Relaxed point defects in Si2ON2 (Cmc21)

Each is one defect in a periodic cell, named by the atoms that it adds and removes. Nearby atoms may have rearranged, and its site needn't be the most stable one. Unless it was free, the lattice is the bulk crystal's, which may come from another functional.

One interstitial Fe atom (FeN32O16Si32, atomic moments summing to 2.1 μB), loosely relaxed in r2SCAN:
81
Lattice="8.8849 -5.5014 0 -8.8849 -5.5014 0 0 -5.5014 -9.7122" pbc="T T T"
Si -2.889 -12.941 -9.704
Si 2.894 -12.942 -9.704
Si -7.307 -10.199 -9.71
Si 7.311 -10.199 -9.71
Si -2.853 -7.47 -9.703
Si 2.858 -7.469 -9.704
O 0.004 -9.206 -9.595
O 0.002 -15.334 -9.467
O -4.45 -12.601 -9.441
O 4.455 -12.604 -9.439
N -2.506 -14.457 -8.957
N 2.51 -14.456 -8.957
N -6.951 -11.712 -8.959
N -1.873 -11.724 -8.952
N 1.877 -11.723 -8.953
N 6.955 -11.711 -8.959
N -2.504 -9 -8.979
N 2.511 -8.999 -8.979
Si -5.996 -9.107 -7.282
Si -2.857 -9.113 -7.311
Si 2.862 -9.113 -7.31
Si 6.001 -9.107 -7.282
Si -1.568 -6.353 -7.285
Si 1.572 -6.352 -7.285
Si -1.572 -11.858 -7.247
Si 1.576 -11.857 -7.247
O 0.002 -12.222 -6.976
O -4.428 -9.435 -7.03
O 4.433 -9.436 -7.028
O 0.002 -6.66 -7.018
N -2.52 -13.093 -6.528
N 2.524 -13.092 -6.528
N -6.932 -10.341 -6.532
N -1.931 -10.342 -6.525
N 1.936 -10.342 -6.526
N 6.937 -10.341 -6.532
N -2.489 -7.602 -6.54
N 2.494 -7.601 -6.54
Si -5.994 -7.442 -4.853
Si -2.855 -7.448 -4.868
Si 2.86 -7.448 -4.868
Si 6 -7.442 -4.852
Si -1.57 -4.683 -4.861
Si 1.576 -4.683 -4.86
Si -1.571 -10.196 -4.849
Si 1.577 -10.195 -4.849
O 0.003 -9.884 -4.601
O -4.424 -7.113 -4.609
O 4.429 -7.114 -4.608
O 0.003 -4.349 -4.621
N -1.957 -11.703 -4.099
N 1.963 -11.703 -4.099
N -6.372 -8.95 -4.107
N 6.378 -8.951 -4.107
N -2.485 -8.949 -4.098
N 2.491 -8.949 -4.097
N -1.927 -6.204 -4.114
N 1.933 -6.205 -4.114
Si -2.861 -9.093 -2.427
Si 2.866 -9.094 -2.426
Si -7.307 -6.347 -2.426
Si -1.588 -6.326 -2.437
Si 1.593 -6.325 -2.437
Si 7.311 -6.347 -2.426
Si -2.873 -3.589 -2.429
Si 2.878 -3.589 -2.43
O 0.002 -12.167 -2.202
O -4.432 -9.411 -2.185
O 4.437 -9.412 -2.185
O 0.002 -6.713 -2.165
N -1.936 -10.333 -1.672
N 1.941 -10.333 -1.672
N -6.375 -7.581 -1.674
N -2.491 -7.578 -1.663
N 2.496 -7.578 -1.663
N 6.379 -7.581 -1.674
N -1.93 -4.819 -1.704
N 1.936 -4.819 -1.704
Si -1.374 -4.636 -0.057
Si 1.381 -4.635 -0.056
Fe 0.002 -6.659 -0.002

One interstitial Fe atom (FeN32O16Si32, charge -2), loosely relaxed in r2SCAN:
81
Lattice="8.8849 -5.5014 0 -8.8849 -5.5014 0 0 -5.5014 -9.7122" pbc="T T T"
O -0.012 -15.276 -9.476
O -4.481 -12.587 -9.51
O 4.454 -12.581 -9.513
O -0.015 -9.896 -9.524
N -2.534 -14.415 -8.979
N 2.51 -14.416 -8.979
N -6.99 -11.667 -8.98
N -1.982 -11.671 -8.972
N 1.953 -11.672 -8.972
N 6.964 -11.668 -8.981
N -2.496 -8.914 -8.973
N 2.465 -8.913 -8.974
O -0.012 -7.505 -7.542
Si -1.596 -11.815 -7.305
Si 1.57 -11.814 -7.305
Si -6.001 -9.075 -7.295
Si 5.974 -9.074 -7.296
Si -2.834 -9.019 -7.289
Si 2.806 -9.018 -7.291
Si -1.288 -6.407 -7.313
Si 1.262 -6.408 -7.313
O -0.013 -12.166 -7.082
O -4.414 -9.347 -7.05
O 4.387 -9.342 -7.054
Fe -0.015 -4.642 -6.751
N -2.523 -13.045 -6.558
N 2.497 -13.046 -6.559
N -6.92 -10.298 -6.553
N 6.889 -10.298 -6.551
N -1.938 -10.301 -6.55
N 1.913 -10.301 -6.549
N -2.452 -7.522 -6.54
N 2.425 -7.522 -6.539
Si -1.59 -10.16 -4.873
Si 1.565 -10.162 -4.872
Si -6.03 -7.446 -4.877
Si -2.856 -7.379 -4.89
Si 2.831 -7.378 -4.889
Si 6.003 -7.444 -4.876
Si -1.332 -4.685 -4.86
Si 1.298 -4.683 -4.86
O -0.012 -9.865 -4.607
O -4.45 -7.119 -4.635
O 4.424 -7.111 -4.636
N -6.459 -8.937 -4.15
N -1.978 -11.669 -4.123
N 1.953 -11.671 -4.122
N -2.499 -8.911 -4.126
N 2.475 -8.912 -4.128
N 6.428 -8.937 -4.149
N -1.934 -6.173 -4.11
N 1.904 -6.174 -4.111
O -0.016 -4.327 -3.832
Si -2.89 -9.053 -2.46
Si 2.863 -9.052 -2.46
Si 1.545 -6.307 -2.45
Si 7.291 -6.306 -2.45
Si -2.852 -3.567 -2.488
Si 2.824 -3.57 -2.489
Si -7.317 -6.306 -2.45
Si -1.574 -6.306 -2.449
O -4.47 -9.365 -2.252
O -0.013 -12.091 -2.217
O 4.442 -9.36 -2.246
O -0.015 -6.661 -2.127
N -1.976 -10.298 -1.687
N 1.949 -10.298 -1.689
N -6.423 -7.565 -1.698
N -2.514 -7.554 -1.693
N 2.484 -7.553 -1.693
N 6.396 -7.564 -1.697
N -2.002 -4.822 -1.674
N 1.973 -4.823 -1.674
Si -2.905 -7.409 -0.025
Si 2.878 -7.408 -0.026
Si -7.314 -4.662 -0.003
Si -1.599 -4.664 -0.023
Si 1.57 -4.664 -0.022
Si 7.29 -4.662 -0.002
Si -2.842 -1.895 -0.013
Si 2.815 -1.895 -0.013

One interstitial Fe atom (FeN32O16Si32, charge -4), loosely relaxed in r2SCAN:
81
Lattice="8.8849 -5.5014 0 -8.8849 -5.5014 0 0 -5.5014 -9.7122" pbc="T T T"
O 0.002 -15.207 -9.708
O -4.468 -12.606 -9.513
O 4.471 -12.604 -9.515
O 0.001 -9.939 -9.527
N -2.504 -14.425 -8.969
N 2.509 -14.426 -8.972
N -6.996 -11.673 -9.01
N -1.985 -11.678 -8.953
N 1.987 -11.68 -8.954
N 6.998 -11.672 -9.009
N -2.476 -8.917 -8.968
N 2.479 -8.918 -8.968
O 0 -7.614 -7.605
Si -1.59 -11.824 -7.291
Si 1.593 -11.825 -7.292
Si -6.017 -9.119 -7.274
Si 6.019 -9.119 -7.272
Si -2.821 -9.005 -7.281
Si 2.823 -9.006 -7.281
Si -1.189 -6.392 -7.334
Si 1.192 -6.391 -7.334
O 0.001 -12.112 -7.1
O -4.403 -9.33 -7.072
O 4.406 -9.329 -7.069
N -2.498 -13.063 -6.551
N 2.502 -13.063 -6.552
Fe 0.001 -4.72 -6.559
N -6.857 -10.362 -6.535
N 6.858 -10.363 -6.534
N -1.95 -10.312 -6.541
N 1.953 -10.313 -6.542
N -2.414 -7.527 -6.543
N 2.415 -7.527 -6.545
Si -1.585 -10.154 -4.874
Si 1.589 -10.154 -4.874
Si -6.033 -7.464 -4.873
Si 6.036 -7.463 -4.872
Si -2.83 -7.348 -4.904
Si 2.833 -7.349 -4.905
Si -1.205 -4.637 -4.796
Si 1.206 -4.636 -4.794
O -4.445 -7.147 -4.652
O 4.448 -7.146 -4.654
O 0.002 -9.875 -4.624
N -1.975 -11.662 -4.121
N 1.977 -11.663 -4.122
N -6.488 -8.921 -4.107
N -2.477 -8.898 -4.127
N 2.483 -8.898 -4.128
N 6.492 -8.921 -4.107
N -1.948 -6.155 -4.086
N 1.949 -6.158 -4.087
O 0.004 -4.588 -3.497
Si -2.876 -9.034 -2.463
Si 2.879 -9.034 -2.463
Si -7.292 -6.301 -2.45
Si -1.52 -6.29 -2.453
Si 1.52 -6.289 -2.454
Si -2.823 -3.572 -2.472
Si 2.826 -3.573 -2.472
Si 7.294 -6.3 -2.45
O -4.46 -9.337 -2.257
O 4.463 -9.338 -2.257
O 0.001 -12.062 -2.234
O 0 -6.763 -2.042
N -2.007 -10.308 -1.698
N 2.01 -10.309 -1.699
N -6.422 -7.57 -1.687
N 6.424 -7.569 -1.687
N -2.493 -7.547 -1.685
N 2.494 -7.548 -1.686
N -2.012 -4.836 -1.639
N 2.016 -4.837 -1.639
Si -2.886 -7.425 -0.02
Si 2.889 -7.425 -0.022
Si -7.315 -4.664 -0.016
Si -1.591 -4.676 -0.003
Si 1.594 -4.677 -0.003
Si 7.319 -4.663 -0.015
Si -2.816 -1.894 -0.005
Si 2.819 -1.895 -0.006

One interstitial Fe atom (FeN32O16Si32, charge -3, atomic moments summing to 0.7 μB), loosely relaxed in r2SCAN:
81
Lattice="8.8849 -5.5014 0 -8.8849 -5.5014 0 0 -5.5014 -9.7122" pbc="T T T"
O 0.002 -15.233 -9.592
O -4.475 -12.596 -9.507
O 4.478 -12.595 -9.508
O 0.002 -9.929 -9.516
N -2.517 -14.425 -8.972
N 2.52 -14.425 -8.972
N -7.001 -11.671 -8.993
N -1.982 -11.68 -8.959
N 1.985 -11.68 -8.959
N 7.004 -11.67 -8.993
N -2.474 -8.919 -8.967
N 2.477 -8.919 -8.967
O 0.001 -7.572 -7.546
Si -1.587 -11.824 -7.296
Si 1.59 -11.824 -7.297
Si -6.003 -9.107 -7.28
Si 6.006 -9.106 -7.279
Si -2.82 -9.015 -7.283
Si 2.823 -9.014 -7.283
Si -1.228 -6.401 -7.312
Si 1.23 -6.401 -7.312
O 0.001 -12.134 -7.095
O -4.402 -9.341 -7.061
O 4.404 -9.339 -7.058
N -2.496 -13.064 -6.551
N 2.499 -13.064 -6.552
Fe 0.001 -4.63 -6.636
N -6.877 -10.347 -6.542
N -1.942 -10.312 -6.542
N 1.945 -10.312 -6.543
N 6.879 -10.348 -6.542
N -2.428 -7.527 -6.539
N 2.429 -7.527 -6.54
Si -1.58 -10.158 -4.873
Si 1.584 -10.158 -4.873
Si -6.033 -7.459 -4.872
Si 6.035 -7.458 -4.872
Si -2.841 -7.367 -4.895
Si 2.844 -7.367 -4.896
Si -1.243 -4.659 -4.812
Si 1.245 -4.659 -4.812
O 0.002 -9.868 -4.618
O -4.447 -7.145 -4.641
O 4.45 -7.141 -4.642
N -1.968 -11.665 -4.12
N 1.971 -11.666 -4.12
N -6.488 -8.926 -4.121
N -2.482 -8.907 -4.125
N 2.487 -8.907 -4.126
N 6.489 -8.926 -4.121
N -1.936 -6.167 -4.1
N 1.938 -6.169 -4.1
O 0.001 -4.525 -3.602
Si -2.883 -9.044 -2.462
Si 2.886 -9.044 -2.461
Si -1.537 -6.304 -2.451
Si 1.539 -6.305 -2.452
Si -2.82 -3.572 -2.476
Si 2.822 -3.573 -2.475
Si -7.297 -6.304 -2.448
Si 7.299 -6.304 -2.448
O -4.466 -9.352 -2.261
O 4.468 -9.352 -2.26
O 0.001 -12.069 -2.223
O 0.001 -6.737 -2.08
N -1.991 -10.304 -1.694
N 1.993 -10.304 -1.694
N -6.421 -7.569 -1.686
N -2.503 -7.552 -1.687
N 2.504 -7.552 -1.687
N 6.423 -7.569 -1.686
N -1.997 -4.836 -1.652
N 1.999 -4.836 -1.652
Si -2.896 -7.42 -0.02
Si 2.899 -7.42 -0.021
Si -7.306 -4.661 -0.013
Si -1.587 -4.677 -0.008
Si 1.59 -4.677 -0.008
Si 7.309 -4.661 -0.013
Si -2.812 -1.895 -0.002
Si 2.815 -1.895 -0.002

One interstitial Fe atom (FeN32O16Si32, charge -1, atomic moments summing to 1 μB), loosely relaxed in r2SCAN:
81
Lattice="8.8849 -5.5014 0 -8.8849 -5.5014 0 0 -5.5014 -9.7122" pbc="T T T"
Si -2.899 -12.957 -9.708
Si 2.905 -12.957 -9.708
Si -7.307 -10.203 -9.71
Si 7.312 -10.203 -9.71
Si -2.825 -7.482 -9.7
Si 2.83 -7.481 -9.701
O 0.002 -15.343 -9.474
O -4.476 -12.671 -9.44
O 4.482 -12.672 -9.437
Fe 0.002 -11.746 -9.264
N -2.518 -14.484 -8.96
N 2.522 -14.483 -8.96
N -6.954 -11.711 -8.955
N 6.959 -11.712 -8.955
N -2.412 -8.979 -8.957
N 2.417 -8.978 -8.956
N -1.967 -11.748 -8.948
N 1.972 -11.747 -8.949
Si -1.601 -11.862 -7.281
Si 1.606 -11.861 -7.281
Si -5.983 -9.115 -7.288
Si -2.826 -9.123 -7.313
Si 2.831 -9.123 -7.313
Si 5.988 -9.116 -7.288
Si -1.571 -6.355 -7.282
Si 1.576 -6.354 -7.282
O -4.407 -9.433 -7.057
O 4.411 -9.434 -7.057
O 0.002 -12.262 -7.042
O 0.002 -6.642 -7.01
N -2.52 -13.111 -6.519
N 2.525 -13.11 -6.52
N -6.908 -10.354 -6.522
N -1.932 -10.36 -6.511
N 1.936 -10.36 -6.511
N 6.912 -10.355 -6.522
N -2.472 -7.613 -6.528
N 2.477 -7.612 -6.529
Si -5.989 -7.459 -4.852
Si -2.841 -7.458 -4.856
Si 2.846 -7.458 -4.856
Si 5.994 -7.46 -4.851
Si -1.574 -4.7 -4.852
Si 1.579 -4.699 -4.852
Si -1.574 -10.217 -4.843
Si 1.579 -10.216 -4.843
O 0.003 -9.912 -4.586
O -4.415 -7.129 -4.611
O 4.42 -7.129 -4.611
O 0.003 -4.354 -4.644
N -1.972 -11.718 -4.095
N 1.977 -11.718 -4.095
N -6.369 -8.965 -4.105
N -2.484 -8.966 -4.094
N 2.49 -8.966 -4.094
N 6.374 -8.965 -4.104
N -1.918 -6.218 -4.097
N 1.924 -6.218 -4.097
Si -2.87 -9.104 -2.424
Si 2.875 -9.104 -2.423
Si -7.302 -6.358 -2.426
Si 7.306 -6.359 -2.426
Si -1.573 -6.341 -2.401
Si 1.578 -6.341 -2.402
Si -2.86 -3.614 -2.422
Si 2.865 -3.614 -2.422
O 0.002 -12.136 -2.237
O -4.441 -9.436 -2.192
O 4.445 -9.437 -2.192
O 0.002 -6.737 -2.155
N -1.946 -10.347 -1.67
N 1.949 -10.346 -1.671
N -6.376 -7.593 -1.677
N -2.514 -7.594 -1.67
N 2.52 -7.593 -1.67
N 6.38 -7.594 -1.677
N -1.921 -4.829 -1.696
N 1.925 -4.829 -1.696
O 0.003 -3.352 -0.355
Si -1.221 -4.496 -0.092
Si 1.227 -4.496 -0.091

One interstitial Fe atom (FeN32O16Si32, charge +3, atomic moments summing to 4.7 μB), loosely relaxed in r2SCAN:
81
Lattice="8.8849 -5.5014 0 -8.8849 -5.5014 0 0 -5.5014 -9.7122" pbc="T T T"
O 0.003 -15.039 -9.556
Fe 0.006 -12.941 -9.463
O 0.002 -9.911 -9.459
O -4.484 -12.55 -9.435
O 4.49 -12.548 -9.439
N -1.848 -11.764 -9.032
N 1.854 -11.763 -9.031
N -7.016 -11.669 -8.966
N 7.022 -11.669 -8.966
N -2.491 -8.938 -8.961
N 2.495 -8.938 -8.961
N -2.472 -14.408 -8.946
N 2.477 -14.407 -8.946
O 0.003 -12.319 -7.36
Si -1.615 -11.848 -7.273
Si 1.62 -11.847 -7.272
Si -5.991 -9.098 -7.258
Si -2.849 -9.072 -7.282
Si 2.854 -9.072 -7.281
Si 5.996 -9.099 -7.259
Si -1.555 -6.324 -7.266
Si 1.56 -6.323 -7.266
O -4.42 -9.428 -7.065
O 4.424 -9.428 -7.067
O 0.002 -6.649 -6.995
N -1.896 -10.332 -6.559
N 1.901 -10.332 -6.558
N -2.523 -13.072 -6.53
N 2.528 -13.071 -6.53
N -6.94 -10.317 -6.521
N 6.944 -10.317 -6.521
N -2.49 -7.567 -6.536
N 2.495 -7.566 -6.536
Si -1.564 -10.185 -4.858
Si 1.571 -10.184 -4.857
Si -2.843 -7.422 -4.858
Si 2.849 -7.422 -4.858
Si -5.973 -7.419 -4.843
Si 5.979 -7.419 -4.843
Si -1.558 -4.658 -4.846
Si 1.563 -4.657 -4.845
O 0.003 -9.864 -4.611
O -4.407 -7.072 -4.597
O 4.413 -7.071 -4.597
O 0.002 -4.293 -4.602
N -1.946 -11.694 -4.116
N 1.952 -11.693 -4.116
N -6.352 -8.94 -4.11
N -2.498 -8.945 -4.12
N 2.503 -8.944 -4.119
N 6.357 -8.941 -4.111
N -1.864 -6.204 -4.091
N 1.87 -6.204 -4.091
Si -2.876 -9.109 -2.459
Si 2.879 -9.109 -2.458
Si -7.316 -6.345 -2.448
Si -1.581 -6.331 -2.416
Si 1.583 -6.329 -2.416
Si 7.322 -6.344 -2.448
Si -2.882 -3.572 -2.44
Si 2.886 -3.572 -2.44
O 0.003 -12.157 -2.184
O -4.436 -9.406 -2.152
O 4.44 -9.4 -2.151
O 0.001 -6.705 -1.891
N -1.938 -10.328 -1.686
N 1.943 -10.329 -1.685
N -6.391 -7.574 -1.676
N -2.484 -7.598 -1.666
N 2.483 -7.598 -1.664
N 6.397 -7.574 -1.676
N -1.946 -4.82 -1.687
N 1.949 -4.82 -1.687
Si -2.962 -7.444 -0.03
Si 2.967 -7.443 -0.029
Si -7.286 -4.665 -0.028
Si 7.292 -4.666 -0.029
Si -1.574 -4.636 -0.034
Si 1.578 -4.635 -0.034
Si -2.819 -1.909 -0.007
Si 2.825 -1.909 -0.007

One interstitial Fe atom (FeN64O32Si64, charge +2, atomic moments summing to 3.9 μB), relaxed in r2SCAN:
161
Lattice="-8.8849 0 9.7122 8.8849 0 9.7122 -8.8849 11.0027 0" pbc="T T T"
N -6.391 7.574 0.76
Si -2.879 1.919 2.44
Si -1.607 4.672 2.446
Si -6.015 7.423 2.432
Si -7.317 10.175 2.44
O -4.442 7.084 2.679
O -8.885 9.853 2.689
N -1.934 0.694 3.178
N 1.934 0.694 3.178
N -2.519 3.439 3.185
N -6.943 6.183 3.189
N -6.377 8.942 3.178
Si -1.571 0.83 4.862
Si 1.571 0.83 4.862
Si -6.033 3.578 4.852
Si -2.893 3.584 4.872
Si -7.32 6.336 4.858
Si -1.574 6.333 4.859
Si -11.758 9.084 4.856
Si -6.012 9.084 4.856
O 0 1.167 5.101
O -4.464 3.921 5.11
O -8.884 6.676 5.118
O -4.441 9.408 5.104
N -6.384 2.062 5.601
N -2.51 2.07 5.606
N 2.51 2.07 5.606
N -6.994 4.803 5.619
N -1.946 4.82 5.602
N -6.377 7.567 5.607
N -2.503 7.567 5.607
N -10.824 10.32 5.609
N -6.946 10.32 5.609
Si -5.999 1.907 7.261
Si -2.863 1.919 7.285
Si 2.863 1.92 7.285
Si -7.309 4.671 7.293
Si -1.571 4.674 7.28
Si 1.57 4.674 7.28
Si -11.767 7.432 7.275
Si -6.002 7.433 7.275
Si -2.868 7.419 7.284
Si -10.455 10.17 7.285
Si -7.315 10.17 7.285
Si -1.572 10.164 7.274
O -4.437 1.592 7.537
O 4.437 1.593 7.537
O 0 4.341 7.515
O -4.439 7.089 7.535
O -8.885 9.834 7.533
O -8.885 4.297 7.747
N -6.941 0.682 8.028
N -1.936 0.68 8.035
N 1.936 0.68 8.035
N -6.374 3.422 8.03
N -2.502 3.435 8.035
N 2.502 3.436 8.035
N -10.824 6.185 8.027
N -6.945 6.185 8.028
N -1.938 6.182 8.035
N 1.938 6.182 8.035
N -11.395 8.934 8.041
N -6.374 8.934 8.041
N -2.496 8.932 8.038
Si -7.281 0.824 9.688
Si -1.57 0.821 9.71
Si 1.57 0.821 9.71
Si 7.281 0.824 9.688
Si -5.957 3.573 9.681
Si -2.843 3.585 9.712
Si 2.844 3.585 9.712
Si 5.957 3.573 9.682
Si -1.566 6.337 9.709
Si 1.566 6.337 9.709
Si -10.459 6.363 9.688
Si -7.31 6.363 9.688
Si -14.917 9.078 9.711
Si -11.778 9.086 9.71
Si -5.992 9.085 9.71
Si -2.853 9.078 9.711
O -8.885 1.386 9.901
O 0 1.142 9.967
O -4.425 3.941 9.977
O 4.426 3.941 9.978
O -8.885 6.646 9.961
O 0 6.674 9.953
O -13.348 9.418 9.969
O -4.421 9.418 9.969
Fe -8.884 3.478 10.061
N -10.722 4.755 10.411
N -7.047 4.754 10.411
N -6.413 2.096 10.467
N -2.499 2.069 10.458
N 2.499 2.069 10.458
N 6.413 2.096 10.467
N -1.929 4.826 10.465
N 1.929 4.826 10.465
N -11.406 7.553 10.461
N -6.363 7.553 10.462
N -2.494 7.574 10.472
N -15.875 10.331 10.458
N -10.836 10.312 10.464
N -6.933 10.312 10.464
N -1.895 10.331 10.458
Si -2.858 1.923 12.133
Si 2.858 1.923 12.133
Si -1.567 4.676 12.141
Si 1.567 4.676 12.141
Si -11.763 7.431 12.142
Si -6.006 7.431 12.143
Si -2.869 7.423 12.144
Si -10.456 10.171 12.135
Si -7.314 10.171 12.135
Si -6.005 1.919 12.152
O -8.885 4.246 12.213
Si -7.277 4.672 12.158
Si -1.568 10.175 12.152
O -4.438 1.597 12.36
O 4.439 1.596 12.36
O 0 4.348 12.397
O -4.443 7.084 12.392
O -8.885 9.841 12.378
N -1.94 0.68 12.889
N 1.94 0.68 12.889
N -6.366 3.439 12.897
N -2.497 3.434 12.891
N 2.497 3.434 12.891
N -10.81 6.18 12.878
N -6.959 6.18 12.878
N -1.941 6.183 12.902
N -11.385 8.93 12.892
N -6.385 8.931 12.892
N -2.508 8.941 12.89
Si -1.567 0.822 14.56
Si 1.567 0.822 14.56
Si -5.991 3.584 14.584
Si -2.851 3.578 14.564
Si -7.31 6.333 14.572
Si -1.564 6.336 14.57
Si -11.757 9.08 14.566
Si -6.012 9.08 14.566
O 0 1.156 14.818
O -4.421 3.921 14.822
O -8.884 6.648 14.795
O -4.444 9.408 14.816
N -2.501 2.062 15.313
N -6.939 4.82 15.315
N -1.89 4.803 15.331
N -6.382 7.567 15.319
N -2.507 7.567 15.319
N -10.824 10.317 15.318
N -6.946 10.317 15.318
Si -2.886 1.908 16.973
Si -1.576 4.671 17.005
Si -6.016 7.42 16.997
Si -7.314 10.164 16.986
O -4.445 7.089 17.248
O -8.885 9.863 17.255
N -1.944 0.682 17.74
N -2.511 3.423 17.742
N -6.389 8.932 17.749

One interstitial Fe atom (FeN64O32Si64, charge +1, atomic moments summing to 2.9 μB), relaxed in r2SCAN:
161
Lattice="-8.8849 0 9.7122 8.8849 0 9.7122 -8.8849 11.0027 0" pbc="T T T"
N -6.391 7.572 0.755
Si -2.876 1.92 2.44
Si -6.021 7.424 2.428
Si -7.315 10.175 2.432
Si -1.6 4.685 2.455
O -4.448 7.095 2.674
O -8.885 9.854 2.674
N -1.937 0.687 3.182
N 1.938 0.687 3.182
N -2.513 3.438 3.186
N -6.945 6.186 3.187
N -6.385 8.939 3.179
Si -1.571 0.832 4.862
Si 1.572 0.831 4.862
Si -6.024 3.579 4.853
Si -2.882 3.582 4.87
Si -7.317 6.333 4.858
Si -1.576 6.333 4.865
Si -11.755 9.082 4.855
Si -6.015 9.082 4.855
O 0 1.161 5.1
O -4.453 3.91 5.108
O -8.885 6.665 5.112
O -4.444 9.407 5.1
N -6.385 2.065 5.603
N -2.505 2.071 5.613
N 2.506 2.07 5.613
N -6.967 4.812 5.611
N -1.945 4.82 5.611
N -6.382 7.569 5.608
N -2.503 7.572 5.61
N -10.826 10.322 5.608
N -6.943 10.321 5.609
Si -6.003 1.918 7.267
Si -2.866 1.92 7.29
Si 2.866 1.92 7.29
Si -7.313 4.67 7.283
Si -1.572 4.672 7.288
Si 1.572 4.672 7.288
Si -11.758 7.425 7.279
Si -6.012 7.425 7.279
Si -2.873 7.419 7.284
Si -10.455 10.174 7.284
Si -7.315 10.173 7.284
Si -1.573 10.169 7.275
O -4.439 1.588 7.532
O 4.439 1.588 7.532
O 0 4.346 7.528
O -4.444 7.09 7.532
O -8.885 9.842 7.528
O -8.885 4.311 7.607
N -6.935 0.681 8.031
N -1.938 0.681 8.038
N 1.938 0.681 8.038
N -6.367 3.433 8.026
N -2.509 3.436 8.041
N 2.509 3.436 8.041
N -10.819 6.183 8.036
N -6.95 6.182 8.036
N -1.943 6.183 8.039
N 1.943 6.183 8.039
N -11.386 8.931 8.037
N -6.384 8.931 8.037
N -2.498 8.932 8.035
Si -7.292 0.817 9.695
Si -1.572 0.825 9.712
Si 1.572 0.825 9.712
Si 7.292 0.817 9.695
Si -6.003 3.573 9.695
Si -2.87 3.582 9.716
Si 2.87 3.582 9.716
Si -1.571 6.328 9.712
Si 1.571 6.328 9.712
Si -10.45 6.353 9.702
Si -7.32 6.353 9.702
Si -14.906 9.075 9.708
Si -11.766 9.083 9.707
Si -6.004 9.082 9.707
Si -2.864 9.075 9.708
O -8.885 1.245 9.922
O 0 1.147 9.966
O -4.45 3.92 9.976
O 4.45 3.919 9.976
O -8.885 6.694 9.968
O 0 6.654 9.958
O -13.337 9.41 9.96
O -4.432 9.41 9.96
Fe -8.886 3.408 10.274
N -10.75 4.785 10.443
N -7.02 4.785 10.444
N -6.408 2.078 10.475
N -2.505 2.067 10.464
N 2.505 2.067 10.464
N 6.409 2.078 10.475
N -1.945 4.821 10.469
N 1.945 4.821 10.47
N -11.406 7.557 10.461
N -6.363 7.557 10.461
N -2.493 7.572 10.468
N -15.849 10.321 10.459
N -10.832 10.315 10.465
N -6.938 10.314 10.465
N -1.921 10.321 10.459
Si -2.865 1.922 12.139
Si 2.865 1.922 12.139
Si -1.571 4.676 12.142
Si 1.571 4.676 12.142
Si -11.767 7.432 12.139
Si -6.003 7.432 12.139
Si -2.864 7.424 12.14
Si -10.456 10.173 12.137
Si -7.314 10.173 12.137
Si -1.57 10.175 12.144
Si -6.009 1.919 12.152
Si -7.285 4.684 12.168
O -4.441 1.594 12.377
O 4.441 1.594 12.377
O -8.885 4.338 12.37
O 0 4.348 12.386
O -4.437 7.095 12.387
O -8.885 9.842 12.383
N -1.939 0.681 12.891
N 1.939 0.681 12.891
N -6.372 3.438 12.899
N -2.499 3.433 12.892
N 2.499 3.433 12.893
N -10.831 6.191 12.894
N -6.938 6.191 12.894
N -1.939 6.186 12.899
N -11.388 8.934 12.891
N -6.382 8.934 12.892
N -2.5 8.939 12.891
Si -1.57 0.826 14.563
Si 1.569 0.825 14.563
Si -6.002 3.582 14.582
Si -2.861 3.579 14.565
Si -7.309 6.333 14.577
Si -1.567 6.333 14.57
Si -11.759 9.082 14.565
Si -6.011 9.082 14.565
O 0 1.153 14.817
O -4.432 3.911 14.82
O -8.885 6.652 14.802
O -4.441 9.407 14.812
N -2.5 2.065 15.315
N -6.94 4.82 15.324
N -1.918 4.812 15.323
N -6.382 7.572 15.322
N -2.503 7.569 15.32
N -10.828 10.319 15.318
N -6.943 10.318 15.318
Si -2.882 1.918 16.98
Si -1.572 4.67 16.995
Si -6.012 7.419 16.996
Si -7.312 10.168 16.987
O -4.44 7.09 17.244
O -8.885 9.861 17.247
N -1.95 0.682 17.743
N -2.518 3.433 17.737
N -6.386 8.932 17.747
Si -2.882 3.573 19.406
